Relaxed structures: Bi3Nb on amorphous SiO2

The learned potential PET-MAD made the oxide and the electrode by melting and quenching. DFT then relaxed the atoms toward forces of 0.1 eV/Å.

A periodic stack of oxide and electrode (Bi29Nb10O68Si34), relaxed in r2SCAN:
141
Lattice="10.5 0 0 0 10.5 0 0 0 25.8162" pbc="T T T"
O 4.701 10.182 0.001
O 1.397 3.408 0.061
Si 4.939 1.278 0.179
Si 1.798 7.512 0.265
O 6.08 7.906 0.32
O 1.313 5.965 0.397
O 3.525 1.958 0.512
Si 4.607 8.639 0.48
O 8.559 9.048 0.49
O 7.846 3.381 0.713
Si 2.317 2.772 1.207
Si 7.463 8.107 1.19
O 6.026 1.55 1.335
O 1.395 8.484 1.505
O 8.26 6.764 1.705
Si 7.362 2.285 1.882
O 1.31 1.814 2.024
O 4.263 8.78 2.044
O 8.465 1.134 2.254
O 2.947 3.853 2.252
O 6.93 8.822 2.529
Si 1.141 9.058 3.027
O 10.061 9.551 3.034
Si 5.424 8.938 3.118
O 6.957 2.955 3.316
Si 8.557 6.379 3.25
Si 9.133 0.324 3.526
Si 1.282 1.421 3.598
O 1.916 10.399 3.58
O 9.763 5.306 3.692
O 5.4 10.381 3.812
Si 3.083 3.817 3.876
O 1.744 7.842 3.942
O 7.18 5.881 3.952
O 5.172 7.722 4.118
O 10.259 1.333 4.168
O 4.568 3.386 4.317
O 9.195 7.485 4.329
O 2.093 2.6 4.386
O 2.774 5.319 4.434
O 7.967 10.434 4.624
Si 6.079 2.976 4.698
Si 2.289 6.761 5.035
Si 6.389 0.036 5.099
Si 9.903 6.201 5.121
O 6.143 1.573 5.541
Si 7.156 5.592 5.571
O 6.652 4.075 5.739
Si 5.122 7.801 5.723
O 0.857 6.381 5.799
O 3.508 7.413 5.962
O 8.709 5.692 6.129
O 5.817 9.294 6.074
O 6.119 6.639 6.284
Bi 9.187 7.292 9.01
Bi 5.722 1.408 9.36
Bi 9.216 0.008 9.569
Bi 8.6 3.369 9.555
Bi 3.071 8.154 9.672
Bi 0.758 5.074 9.9
Bi 2.106 0.503 9.962
Bi 6.583 6.114 10.081
Bi 3.991 3.728 10.199
Nb 0.53 8.284 11.198
Nb 6.623 3.544 11.716
Nb 8.151 8.444 11.673
Nb 7.321 0.871 11.754
Nb 9.125 5.679 11.841
Bi 5.331 8.988 11.826
Nb 4.565 1.372 12.101
Nb 2.703 9.653 12.546
Nb 10.231 10.337 12.457
Bi 1.687 6.071 12.837
Bi 1.872 2.008 13.036
Bi 9.143 2.929 13.214
Bi 4.388 4.295 13.537
Bi 7.255 6.497 13.839
Nb 10.207 8.022 13.855
Bi 7.913 9.799 14.438
Bi 6.333 2.04 14.5
Nb 9.923 5.427 14.647
Bi 4.278 10.06 15.076
Bi 1.202 10.198 15.399
Bi 1.417 3.381 15.937
Bi 4.894 6.867 15.958
Bi 1.612 6.803 16.201
Bi 4.567 3.794 16.645
Bi 8.836 7.356 16.658
Bi 8.009 4.141 16.809
Bi 9.894 1.9 17.637
Bi 0.486 6.613 19.229
Bi 8.203 5.56 19.596
O 2.891 9.739 19.723
O 2.916 2.085 19.897
O 4.174 4.604 19.919
O 7.402 0.505 20.03
Bi 0.028 3.737 19.994
O 4.551 7.349 20.062
O 9.499 9.235 20.186
Si 2.537 0.641 20.537
O 5.365 2.335 20.49
Si 4.078 8.873 20.472
O 5.173 10.093 20.521
Si 3.95 3.136 20.623
O 0.932 0.604 20.72
Si 6.055 0.934 20.849
Si 4.451 5.91 20.883
Si 8.16 9.869 20.906
Si 10.436 10.002 21.32
O 7.112 8.798 21.554
O 5.741 5.429 21.829
O 3.175 5.978 21.899
O 9.106 0.147 22.034
O 3.299 0.647 22.004
O 3.518 8.601 21.975
O 3.404 3.433 22.145
O 6.606 1.146 22.372
O 0.706 9.055 22.366
Si 3.108 4.796 23.022
Si 3.676 9.87 22.963
Si 6.512 8.652 23.079
O 5.26 9.701 23.388
Si 5.826 5.649 23.486
O 5.851 7.259 23.48
O 1.684 4.857 23.793
Si 6.952 1.638 23.871
O 7.95 2.912 23.874
O 7.897 8.774 23.894
Si 0.981 9.3 23.946
O 4.399 5.039 24.021
O 2.491 9.925 24.085
O 7.054 5.15 24.46
O 5.526 1.91 24.612
O 10.23 10.136 24.565
O 0.993 7.91 24.733
O 7.748 0.607 24.835
Si 8.669 9.796 24.878
Si 8.163 4.041 25.028
O 9.705 4.637 25.014
Si 0.844 4.755 25.205
O 3.396 7.721 25.729

A periodic stack of oxide and electrode (Bi29Nb10O68Si34), relaxed in r2SCAN:
141
Lattice="10.5 0 0 0 10.5 0 0 0 26.4237" pbc="T T T"
O 1.117 6.058 0.037
O 3.366 0.181 0.151
O 2.375 3.769 0.694
O 5.003 8.753 0.946
Si 6.391 7.954 1.085
O 9.768 7.756 1.151
Si 0.237 6.475 1.343
O 7.549 9.031 1.397
Si 3.964 9.897 1.4
O 9.883 5.121 1.621
O 1.395 1.527 1.979
O 2.706 9.096 2.041
Si 2.144 2.989 2.113
Si 9.001 8.854 2.081
O 9.755 10.287 2.062
O 4.696 0.512 2.325
O 6.252 6.828 2.277
O 9.602 2.516 2.466
O 1.176 6.954 2.594
Si 10.454 1.121 2.665
Si 10.088 4.036 2.811
O 3.529 2.757 2.905
O 3.699 6.78 2.97
Si 2.455 7.832 3.015
O 1.195 3.911 3.055
Si 5.184 7.175 3.439
Si 4.29 1.482 3.546
O 8.728 8.26 3.579
O 5.307 8.816 3.729
O 9.392 4.76 4.045
O 0.222 0.709 4.226
O 5.551 2.102 4.376
O 2.352 8.514 4.487
O 3.373 0.607 4.553
O 8.272 2.14 4.68
O 5.445 6.863 5.038
Si 6.796 2.738 5.142
O 6.987 4.379 5.078
Si 8.548 8.18 5.193
Si 5.565 8.507 5.334
Si 8.512 4.98 5.364
Si 2.928 9.774 5.358
Si 0.096 0.054 5.706
O 8.583 6.596 5.673
O 7.109 8.802 5.736
O 9.713 9.176 5.752
O 4.32 9.232 6.113
O 1.617 10.225 6.231
Si 8.768 2.332 6.262
O 9.183 3.924 6.465
O 9.864 1.211 6.64
O 7.153 2.273 6.723
Bi 2.645 6.306 7.331
Bi 4.192 2.502 7.974
Bi 4.87 5.213 9.046
Bi 10.096 8.775 9.057
Bi 1.996 4.164 9.356
Bi 4.993 0.367 9.973
Bi 1.901 0.491 9.967
Bi 2.359 7.865 9.952
Bi 8.26 0.272 10.611
Bi 7.767 7.751 10.588
Bi 5.901 2.803 12.423
Nb 3.476 1.207 12.607
Bi 5.072 5.923 12.559
Bi 2.025 3.608 12.663
Bi 9.021 3.773 12.844
Bi 1.394 7.296 12.961
Bi 4.981 9.147 12.957
Bi 0.93 0.019 13.168
Bi 8.626 6.94 13.443
Bi 8.141 10.49 13.79
Nb 4.318 3.917 14.747
Nb 0.911 5.098 14.778
Nb 5.328 0.974 14.91
Nb 3.485 6.657 14.98
Nb 2.979 9.469 15.082
Nb 2.645 1.775 15.24
Nb 7.24 2.971 15.178
Bi 10.224 2.473 15.56
Bi 6.359 5.89 15.552
Nb 5.532 8.715 15.967
Bi 0.659 7.921 16.152
Bi 9.433 5.15 16.884
Bi 7.524 0.62 17.051
Bi 2.508 4.571 17.102
Bi 5.196 2.784 17.354
Bi 1.777 0.305 17.572
Nb 4.623 10.442 17.674
Bi 3.335 7.763 17.798
Bi 6.634 8.567 18.627
O 10.317 2.976 19.227
O 4.507 0.738 20.189
O 5.691 5.548 20.206
O 2.038 2.019 20.308
O 8.142 4.139 20.296
Si 0.43 1.968 20.404
Si 9.749 4.001 20.407
O 10.198 8.156 20.432
O 10.41 0.438 20.456
O 10.37 5.485 20.705
Si 3.541 1.973 20.82
O 4.259 3.395 20.759
Si 7.153 5.254 20.932
O 8.047 6.584 21.114
Si 9.661 6.842 21.243
Si 10.368 9.551 21.286
Si 4.923 4.702 21.423
O 10.323 2.972 21.567
Si 4.609 0.061 21.712
O 3.868 9.135 21.869
O 6.37 4.541 22.216
O 1.236 9.415 22.153
O 9.025 9.549 22.227
O 3.611 1.268 22.294
O 3.802 5.365 22.351
O 6.008 0.142 22.515
O 9.883 7.206 22.844
Si 2.589 8.923 22.882
O 2.517 7.378 23.342
Si 8.945 8.427 23.426
O 10.215 1.363 23.68
Si 3.547 6.187 23.727
O 7.516 7.716 23.681
Si 6.122 0.262 24.151
O 4.976 6.829 24.167
O 2.885 9.801 24.192
O 7.611 0.793 24.556
Si 9.221 0.512 24.715
O 4.852 1.133 24.684
Si 6.225 7.727 24.656
O 9.396 9.368 24.696
O 2.899 5.181 24.832
O 5.834 9.291 24.762
O 2.139 1.684 24.9
Si 0.566 2.065 24.937
Si 3.332 0.601 25.037
O 0.637 3.686 25.168
Si 1.757 4.665 25.885
O 10.021 1.253 25.982
O 6.665 7.19 26.117

A periodic stack of oxide and electrode (Bi29Nb10O68Si34), relaxed in r2SCAN:
141
Lattice="10.5 0 0 0 10.5 0 0 0 27.1537" pbc="T T T"
Si 3.29 5.299 0.07
O 1.725 5.439 0.528
Si 0.69 6.702 0.536
Si 1.992 9.493 0.458
O 0.917 1.996 0.575
O 1.5 8.038 0.917
O 6.846 8.508 1.015
O 4.153 4.5 1.216
Si 4.335 2.873 1.358
O 9.967 6.591 1.586
O 2.051 10.457 1.756
Si 1.627 1.516 1.971
O 2.995 2.365 2.122
O 5.613 2.294 2.167
O 7.499 0.316 2.376
Si 7.198 9.189 2.418
O 8.493 8.346 3.03
Si 6.681 1.536 3.127
Si 9.611 7.125 3.07
O 5.73 9.091 3.145
O 0.603 1.698 3.223
O 7.552 2.718 3.812
O 0.562 7.452 3.789
O 9.06 5.838 3.882
O 3.51 0.204 4.296
Si 5.002 9.989 4.285
O 5.986 0.777 4.401
O 0.303 3.843 4.687
Si 0.283 2.205 4.753
O 4.909 4.777 5.118
Si 9.768 5.041 5.111
O 2.546 5.851 5.173
Si 1.313 6.939 5.157
O 9.292 1.891 5.434
Si 7.938 2.898 5.393
O 4.846 8.888 5.455
O 1.488 1.509 5.624
Si 3.008 0.914 5.713
O 1.99 8.283 5.747
O 8.534 4.334 5.867
O 4.01 2.164 5.999
O 0.114 6.153 5.957
Si 3.872 5.648 6.131
O 6.514 2.877 6.245
Si 4.97 3.468 6.168
Si 3.488 8.617 6.316
O 3.168 10.184 6.827
O 3.967 7.12 6.898
O 4.128 4.441 7.267
Bi 8.165 8.726 8.696
Bi 0.331 9.932 9.378
Bi 10.409 6.198 9.536
Bi 5.492 10.245 9.566
Bi 2.837 2.438 10.311
Bi 10.001 2.433 10.26
Bi 6.481 2.52 10.305
Bi 2.749 5.545 10.507
Nb 8.149 0.139 10.916
Bi 6.524 7.998 11.644
Nb 9.593 8.297 11.599
Bi 8.472 5.271 11.834
Bi 2.042 8.673 11.956
Nb 0.666 6.018 12.567
Bi 10.407 0.388 13.015
Bi 4.885 0.489 12.957
Bi 2.454 3.464 13.175
Bi 5.076 5.364 13.261
Bi 7.413 2.23 13.712
Nb 7.689 9.718 13.733
Bi 9.548 7.522 14.43
Nb 5.296 8.096 14.691
Bi 10.068 3.94 14.878
Nb 7.32 5.234 15.032
Bi 2.502 6.772 15.026
Nb 4.774 2.735 15.083
Bi 2.938 10.37 15.289
Nb 6.057 0.322 15.858
Nb 7.343 7.902 16.194
Bi 8.881 0.295 16.316
Nb 5.231 5.809 16.386
Bi 2.593 3.908 16.694
Bi 0.555 8.284 17.045
Bi 6.854 3.253 17.244
Bi 9.391 5.712 17.501
Bi 4.642 8.606 17.619
Bi 4.146 1.375 17.862
Bi 6.907 6.89 18.943
Bi 4.618 4.723 19.029
O 8.395 1.36 19.828
O 0.26 2.42 20.401
O 0.342 10.258 20.377
Si 9.873 1.068 20.583
O 0.906 7.486 20.718
O 1.489 4.78 21.066
O 6.482 0.044 21.173
Si 7.592 1.234 21.286
Si 0.611 8.967 21.379
Si 0.73 3.411 21.582
Si 1.471 6.293 21.705
O 9.06 0.946 22.018
O 9.685 8.816 22.096
O 2.941 6.811 22.195
O 6.875 2.358 22.251
O 4.589 8.907 22.321
O 1.901 9.202 22.381
O 9.964 3.918 22.493
Si 5.891 9.835 22.532
O 1.628 2.489 22.59
Si 3.185 8.283 22.87
O 0.517 6.218 23.026
O 7.179 9.028 23.087
Si 8.775 8.973 23.399
O 5.485 0.549 23.542
Si 6.318 1.943 23.746
Si 10.399 4.888 23.736
Si 1.598 2.628 24.213
O 9 7.634 24.211
O 9.265 10.199 24.327
O 5.426 3.063 24.495
O 1.131 4.159 24.509
O 3.27 8.127 24.489
O 7.527 1.629 24.762
O 3.035 2.199 24.774
O 9.19 5.185 24.765
O 0.559 1.708 25.015
Si 8.35 0.429 25.439
Si 4.185 3.014 25.54
Si 9.107 6.662 25.451
O 5.557 8.175 25.777
O 3.585 4.478 25.854
Si 3.971 8.105 25.959
O 7.461 9.75 26.047
O 0.005 6.861 26.237
O 7.826 6.994 26.369
Si 0.317 1.127 26.497
O 9.217 1.049 26.646
Si 6.934 8.34 26.584
O 0.935 10.133 26.572
O 3.415 9.345 26.848
O 3.745 6.79 26.864
O 4.505 2.316 26.977

A periodic stack of oxide and electrode (Bi29Nb10O68Si34), relaxed in r2SCAN:
141
Lattice="10.5 0 0 0 10.5 0 0 0 25.6992" pbc="T T T"
Si 7.597 4.192 0.235
O 6.321 5.188 0.186
Si 4.788 5.618 0.501
O 2.928 2.238 0.736
O 0.378 3.02 0.678
O 8.963 4.926 0.697
O 8.909 9.75 1.085
O 7.37 2.981 1.296
O 0.968 5.534 1.27
O 4.646 7.007 1.333
Si 3.636 8.271 1.34
Si 10.326 4.384 1.372
O 4.162 4.47 1.443
Si 3.772 2.98 1.889
O 2.194 7.811 1.909
O 10.033 7.582 2.029
O 5.104 2.098 2.116
Si 0.96 6.839 2.24
O 4.247 9.447 2.262
Si 9.379 8.995 2.437
Si 6.592 2.488 2.631
O 10.043 4.181 2.965
O 2.794 3.121 3.168
O 8.045 8.917 3.346
O 0.035 9.714 3.317
O 7.439 1.312 3.407
O 7.29 6.396 3.719
O 6.373 3.658 3.751
O 0.969 6.272 3.771
Si 4.52 9.622 3.83
O 0.674 1.608 3.891
Si 7.113 7.956 4.226
O 4.942 0.626 4.271
Si 0.126 4.971 4.272
O 5.619 8.53 4.292
Si 1.828 2.65 4.359
Si 0.171 0.224 4.569
O 3.117 9.491 4.634
Si 7.869 1.148 4.997
O 1.126 3.946 5.037
O 9.221 0.359 5.232
O 9.392 5.422 5.22
Si 7.888 6.005 5.219
O 2.708 1.78 5.392
Si 6.6 3.521 5.36
O 7.975 2.669 5.557
Si 2.734 0.17 5.708
O 7.734 7.568 5.722
Si 5.25 1.012 5.844
O 1.143 10.318 5.832
O 6.761 0.407 5.954
O 5.384 2.636 6.006
O 6.862 4.989 5.966
O 4.069 0.249 6.699
Bi 10.239 1.892 8.53
Bi 8.992 9.654 9.131
Bi 4.168 5.077 9.217
Bi 7.25 4.452 9.402
Bi 6.721 1.443 9.67
Bi 2.742 2.322 9.7
Bi 6.655 7.603 9.861
Bi 0.082 6.924 10.177
Bi 10.382 3.657 10.902
Bi 4.571 9.635 10.908
Bi 1.217 9.996 11.283
Nb 9.242 1.026 11.591
Nb 5.742 5.308 11.819
Bi 3.316 6.888 11.755
Nb 8.902 8.626 11.923
Nb 7.4 2.999 12.145
Bi 4.497 2.634 12.339
Nb 1.7 2.101 12.812
Nb 6.171 7.858 12.754
Bi 8.481 5.861 12.971
Nb 0.733 7.659 13.081
Bi 7.043 0.078 13.264
Bi 1.378 4.817 13.697
Nb 10.415 10.01 14.137
Bi 2.866 10.155 14.239
Bi 9.563 2.375 14.338
Bi 6.222 4.011 14.698
Bi 4.472 6.661 14.775
Nb 8.195 8.203 14.88
Bi 2.935 2.89 15.519
Nb 5.755 9.331 15.548
Bi 0.55 7.71 16.058
Bi 8.816 5.559 16.216
Bi 8.597 0.033 16.621
Bi 5.777 1.499 16.559
Bi 1.34 0.19 16.965
Bi 3.558 8.311 17.407
Bi 6.913 7.569 17.583
O 4.99 4.275 18.712
Bi 5.441 10.113 18.797
O 2.665 2.479 19.612
O 7.544 3.45 19.684
Si 3.769 3.743 19.726
O 10.377 3.461 19.762
O 2.465 4.77 19.935
Si 6.115 4.225 19.963
O 9.054 1.26 20.211
Si 1.457 3.473 20.236
O 10.466 9.337 20.27
Si 8.934 2.881 20.365
O 6.474 5.695 20.564
O 8.667 7.167 20.612
O 4.933 3.527 20.913
Si 9.783 0.123 21.089
Si 9.645 8.281 21.246
Si 7.442 6.564 21.521
O 1.361 3.222 21.835
O 8.743 3.184 21.939
O 8.814 9.571 21.917
O 0.28 0.81 22.165
O 6.799 7.856 22.249
O 0.028 7.512 22.363
O 2.289 5.446 22.658
O 8.016 5.611 22.685
Si 1.324 4.225 23.085
Si 8.738 4.249 23.155
O 3.414 7.715 23.177
O 5.131 9.713 23.332
O 10.289 4.584 23.467
Si 6.459 8.731 23.566
Si 0.548 0.363 23.705
O 1.21 9.395 23.707
Si 2.797 6.385 23.852
Si 0.465 7.964 23.867
Si 4.272 8.619 24.198
O 7.93 3.656 24.426
O 9.671 0.35 24.542
O 1.513 1.319 24.521
O 2.013 3.749 24.456
O 7.5 9.538 24.458
O 1.427 6.895 24.582
O 5.632 7.752 24.588
O 9.671 8.185 24.802
O 3.85 5.731 24.877
Si 8.923 9.576 25.181
Si 1.678 2.576 25.499
O 3.469 8.931 25.559

A periodic stack of oxide and electrode (Bi29Nb10O68Si34), relaxed in r2SCAN:
141
Lattice="10.5 0 0 0 10.5 0 0 0 26.5888" pbc="T T T"
O 5.877 4.132 0.093
Si 0.901 5.798 0.269
O 1.531 1.513 0.466
Si 0.593 2.855 0.636
O 4.743 7.785 0.696
O 7.563 9.322 0.764
O 1.135 4.339 0.952
O 1.069 9.442 0.966
O 0.436 6.893 1.379
Si 5.785 4.849 1.525
O 4.295 5.457 1.73
O 7.028 5.96 1.676
O 10.015 2.611 1.836
Si 4.12 7.068 1.992
Si 1.154 8.208 2.022
O 6.52 0.525 2.275
O 2.661 7.686 2.303
Si 7.66 9.822 2.268
O 9.145 10.398 2.585
O 6.361 4.036 2.858
O 9.027 4.72 3.138
Si 7.502 5.239 3.093
Si 9.819 3.315 3.285
O 5.007 7.335 3.288
O 7.375 8.625 3.345
O 0.469 8.759 3.406
Si 5.715 0.783 3.629
Si 10.242 10.181 3.775
O 0.939 0.808 3.947
O 4.361 1.619 3.961
O 0.779 3.429 4.025
Si 6.329 7.628 4.139
O 5.294 9.805 4.152
O 8.948 2.382 4.271
O 7.19 6.243 4.319
O 6.791 1.313 4.702
Si 1.137 2.122 4.939
O 9.368 10.4 5.159
Si 3.932 1.466 5.561
Si 9.156 1.473 5.617
O 2.56 2.257 5.665
O 5.723 7.966 5.661
Si 5.193 9.497 5.754
O 3.811 10.373 6.041
O 0.091 1.977 6.179
Si 6.553 1.302 6.307
O 5.142 2.107 6.491
O 6.285 10.25 6.713
O 8.031 1.748 6.777
Bi 4.306 5.327 8.9
Bi 8.69 4.516 9.354
Bi 1.058 5.653 9.482
Bi 3.467 8.281 9.568
Bi 3.605 2.22 9.727
Bi 7.158 7.233 10.009
Bi 1.111 0.321 10.081
Bi 8.7 1.295 10.101
Bi 5.776 10.428 10.233
Nb 0.387 3.13 11.239
Bi 6.242 3.684 11.184
Nb 2.85 4.496 11.511
Nb 4.833 6.357 11.596
Bi 9.236 8.918 11.778
Bi 1.929 7.316 12.021
Nb 2.241 1.571 12.374
Nb 7.27 0.938 12.785
Nb 9.99 1.075 12.893
Bi 4.689 9.255 12.879
Bi 8.695 3.681 13.35
Bi 4.952 2.056 14.08
Bi 1.344 3.737 14.055
Bi 4.31 5.118 14.157
Bi 7.148 7.182 14.239
Bi 1.552 10.132 14.558
Nb 8.991 9.713 14.781
Bi 10.396 6.959 14.944
Nb 7.808 1.585 15.31
Nb 6.174 9.877 15.412
Bi 3.839 7.783 15.805
Bi 8.19 5.449 16.704
Bi 10.386 0.995 16.79
Bi 5.331 2.38 17.092
Nb 6.879 8.02 17.208
Bi 9.787 8.385 17.587
Bi 7.563 0.292 18.027
Bi 4.971 5.912 18.008
Bi 4.315 10.016 17.969
O 8.963 3.992 19.441
O 0.909 2.598 19.819
O 0.852 5.324 19.76
Bi 5.81 8.087 19.884
Si 0.016 3.938 20.059
O 2.081 0.169 20.752
O 2.095 7.798 20.793
Si 1.189 1.534 21.046
Si 8.381 4.314 20.984
Si 1.552 6.227 20.974
O 8.271 5.927 21.138
O 9.232 8.362 21.141
O 10.197 0.807 21.246
O 7.049 3.592 21.537
O 2.69 5.171 21.492
O 9.857 3.869 21.603
Si 1.997 9.248 21.606
Si 9.691 9.821 21.788
Si 9.295 6.919 21.93
O 0.327 6.412 22
O 1.976 2.56 22.137
O 4.489 3.347 22.37
Si 2.941 3.885 22.483
O 0.587 9.311 22.459
O 8.289 10.135 22.507
Si 6.053 3.065 22.738
O 3.059 9.434 22.81
O 6.4 1.48 22.986
O 8.846 6.817 23.475
Si 7.688 0.676 23.564
O 8.902 1.716 23.898
O 2.703 4.639 23.943
O 6.386 3.82 24.117
O 2.178 7.417 24.113
Si 2.641 8.991 24.319
Si 2.897 6.067 24.722
O 4.473 6.427 24.908
O 7.432 10.331 24.923
Si 9.003 6.505 25.052
O 1.609 10.01 25.086
O 3.998 9.024 25.184
O 6.438 8.015 25.316
Si 9.232 1.943 25.462
O 7.915 5.38 25.491
Si 7.056 4.012 25.572
O 10.398 5.88 25.592
Si 4.911 7.791 25.686
O 8.93 8.016 25.661
O 10.405 3.005 25.754
Si 7.633 8.974 25.805
O 7.886 2.675 26.032
O 9.844 0.535 26.097
O 2.369 6.07 26.252
Si 0.909 0.104 26.441

A periodic stack of oxide and electrode (Bi29Nb10O68Si34), relaxed in r2SCAN:
141
Lattice="10.5 0 0 0 10.5 0 0 0 25.0035" pbc="T T T"
Si 6.881 0.029 0.002
Si 6.772 5.306 0.308
Si 4.024 6.442 0.444
O 9.159 3.078 0.494
O 3.153 5.112 0.83
Si 4.212 0.739 0.94
O 5.534 6.129 0.877
Si 0.526 7.604 0.948
O 5.56 10.3 0.921
O 0.784 6.008 1.046
O 9.41 7.794 1.007
O 8.149 10.466 0.99
O 1.103 3.335 1.307
O 3.593 7.753 1.256
O 2.931 10.32 1.281
O 7.957 5.49 1.406
Si 1.741 4.825 1.568
Si 10.108 2.838 1.781
Si 8.573 6.846 2.02
O 4.306 1.9 2.082
O 1.293 8.443 2.128
Si 2.852 8.92 2.069
O 9.966 1.282 2.32
Si 8.472 0.582 2.446
O 7.521 1.862 2.687
O 7.375 7.681 2.709
O 9.62 3.831 2.961
O 9.708 6.555 3.127
O 1.846 4.883 3.188
O 5.812 3.73 3.397
Si 4.621 2.559 3.542
O 3.629 9.247 3.478
O 8.124 10.007 3.635
O 3.635 6.753 3.912
Si 6.922 2.631 3.973
Si 7.483 8.549 4.069
O 3.251 2.965 4.301
O 5.662 1.669 4.504
Si 2.044 4.023 4.55
Si 4.316 8.166 4.49
Si 9.607 3.855 4.577
Si 9.849 6.802 4.705
O 5.926 8.477 4.657
O 8.179 3.082 4.927
O 0.621 3.299 4.957
O 0.909 7.205 5.024
Si 2.493 6.734 5.149
O 8.629 7.862 5.057
O 9.517 5.314 5.297
O 2.433 5.176 5.651
O 3.388 7.954 5.881
Bi 7.445 1.144 7.89
Bi 0.556 1.711 7.99
Bi 7.73 5.745 8.215
Bi 0.259 9.122 8.208
Bi 4.128 1.208 8.553
Bi 0.282 5.255 8.74
Bi 3.514 5.734 9.311
Bi 3.235 8.832 9.31
Bi 7.881 8.991 9.293
Nb 8.861 3.105 9.52
Bi 5.826 3.536 9.588
Nb 9.762 0.747 10.547
Bi 1.854 2.523 10.919
Nb 7.083 1.03 11.027
Bi 7.83 5.936 11.23
Bi 1.197 6.179 11.631
Nb 9.973 3.775 11.876
Bi 1.835 9.442 12.02
Bi 5.392 9.384 12.123
Nb 4.334 1.799 12.303
Nb 6.975 3.364 12.307
Bi 8.759 8.869 12.309
Bi 4.254 4.91 12.393
Bi 8.95 1.474 13.34
Nb 1.359 1.5 13.613
Nb 1.632 4.128 13.783
Nb 6.127 1.282 14.114
Bi 9.305 5.574 14.28
Nb 3.584 9.998 14.373
Bi 3.996 7.142 15.063
Bi 3.699 2.56 15.166
Bi 6.635 4.292 15.237
Bi 0.496 9.64 15.36
Bi 6.493 9.073 15.515
Bi 0.472 2.329 16.246
Bi 1.031 5.503 16.281
Bi 7.759 1.894 16.581
Bi 4.883 0.452 17.166
Bi 2.644 8.79 17.165
O 7.754 10.295 19.267
O 9.603 1.697 19.539
O 1.987 2 19.687
O 6.865 7.473 19.684
O 4.603 2.725 19.935
O 7.156 2.48 20.001
Si 8.147 1.196 20.102
Si 7.257 8.982 20.143
O 1.584 5.885 20.212
Si 0.468 2.067 20.327
O 6.041 4.942 20.371
Si 3.25 2.308 20.708
Si 5.936 3.334 20.65
O 0.295 3.588 20.935
Si 6.677 6.345 20.908
O 6.198 9.699 21.209
Si 1.514 4.609 21.29
O 8.387 8.793 21.346
O 0.555 0.91 21.432
O 3.306 7.512 21.431
O 2.799 3.652 21.509
O 8.119 5.906 21.54
Si 1.815 6.926 21.483
O 8.145 0.822 21.716
O 3.582 1.094 21.733
O 0.851 8.172 21.831
O 5.758 7.123 22.014
Si 7.522 9.89 22.224
O 5.759 3.086 22.266
O 1.548 5.676 22.546
Si 4.379 7.756 22.616
Si 0.485 0.705 23.008
Si 3.475 0.294 23.141
O 8.141 3.096 23.074
Si 8.685 5.976 23.063
O 4.219 9.334 23.082
Si 0.058 8.42 23.231
O 9.366 7.383 23.332
O 9.993 9.954 23.335
O 1.908 0.145 23.493
O 9.772 4.839 23.54
O 0.1 2.154 23.619
Si 6.642 2.872 23.607
O 7.185 9.527 23.756
Si 9.486 3.289 23.924
O 3.988 6.815 23.878
O 7.353 5.948 23.963
O 6.648 1.406 24.23
O 4.02 1.209 24.391
O 1.027 8.15 24.512
O 6.279 3.827 24.869
